Relaxed structures: R-3 BiI3(0001) on R-3m Bi2Te3(0001)

1 cell of BiI3(0001) on 3 of Bi2Te3(0001), with [11-20] along [10-10]; the film is strained by +0.7% and +0.7% in the plane and −0.1% along its normal. The learned potential PET-MAD placed the film on the substrate, for up to three pairs of terminations. DFT then relaxed up to 6 Å on each side of the interface, with the rest of the substrate held and the rest of the film rigid, and the same atoms of each slab alone.

The interface (24 Bi, 18 I and 27 Te atoms), relaxed in r2SCAN+rVV10:
69
Lattice="0 7.6092 0 -6.5898 -3.8046 0 0 0 64" pbc="T T F"
Te -6.583 -3.8 7.489
Te -4.386 0.005 7.489
Te -2.189 3.81 7.489
Bi -4.386 -2.531 9.196
Bi -6.583 1.273 9.196
Bi -2.19 1.273 9.196
Te -6.586 -1.264 11.26
Te -2.193 -1.264 11.26
Te -4.39 2.54 11.26
Bi -4.393 0 13.297
Bi 0 0 13.297
Bi -2.197 3.805 13.297
Te -4.393 -2.536 15.016
Te -2.197 1.268 15.016
Te 0 5.073 15.016
Te -2.197 -1.268 18.028
Te -4.393 2.536 18.028
Te 0 2.536 18.028
Bi -4.393 0 19.747
Bi 0 0 19.747
Bi -2.197 3.805 19.747
Te -4.393 -2.536 21.785
Te -2.197 1.268 21.785
Te 0 5.073 21.785
Bi -2.197 -1.268 23.824
Bi -4.393 2.536 23.824
Bi 0 2.536 23.824
Te -4.393 0 25.543
Te 0 0 25.543
Te -2.197 3.805 25.543
Te -4.393 -2.536 28.555
Te -2.197 1.268 28.555
Te 0 5.073 28.555
Bi -2.197 -1.268 30.274
Bi -4.393 2.536 30.274
Bi 0 2.536 30.274
Te -4.394 0.005 32.315
Te -0.007 -0.004 32.314
Te -2.192 3.8 32.314
Bi -4.396 5.07 34.343
Bi -2.2 1.266 34.357
Bi -0.003 5.07 34.355
Te -6.58 -1.276 36.056
Te -4.396 2.547 36.056
Te -2.209 6.332 36.056
I -6.586 -3.797 39.247
I -4.379 -0.001 39.246
I -2.196 3.799 39.246
Bi -6.584 1.268 41.017
Bi -2.191 1.269 41.023
I -4.397 2.499 42.816
I -0.022 2.563 42.816
I -2.153 6.353 42.816
I -6.564 -3.777 46.138
I -4.372 -0.031 46.139
I -2.224 3.806 46.14
Bi -2.188 1.265 47.923
Bi -4.386 5.073 47.948
I -2.206 -1.237 49.734
I -4.351 2.534 49.73
I -0.012 2.509 49.732
I -4.418 -0.002 53.006
I -6.564 3.779 53.007
I -2.176 3.832 53.007
Bi -6.584 1.27 54.802
Bi -4.384 5.073 54.794
I -6.557 -1.263 56.582
I -4.408 2.563 56.59
I -2.202 6.317 56.586

The strained slab of R-3 BiI3(0001) alone (6 Bi and 18 I atoms), relaxed in r2SCAN+rVV10:
24
Lattice="0 7.6092 0 -6.5898 -3.8046 0 0 0 30.72" pbc="T T F"
I -4.369 0.024 6.71
I -0.016 -0.006 6.707
I -2.165 3.778 6.708
Bi -6.577 1.265 8.494
Bi -2.185 1.266 8.502
I -4.394 2.506 10.287
I -0.006 2.561 10.289
I -2.156 6.339 10.285
I -6.561 -3.776 13.561
I -4.369 -0.03 13.562
I -2.222 3.806 13.563
Bi -2.186 1.266 15.347
Bi -4.383 5.074 15.371
I -2.204 -1.237 17.157
I -4.349 2.535 17.153
I -0.01 2.509 17.155
I -4.416 -0.001 20.429
I -6.562 3.78 20.429
I -2.174 3.833 20.43
Bi -6.581 1.271 22.225
Bi -4.382 5.074 22.217
I -6.555 -1.262 24.005
I -4.406 2.564 24.013
I -2.2 6.318 24.009
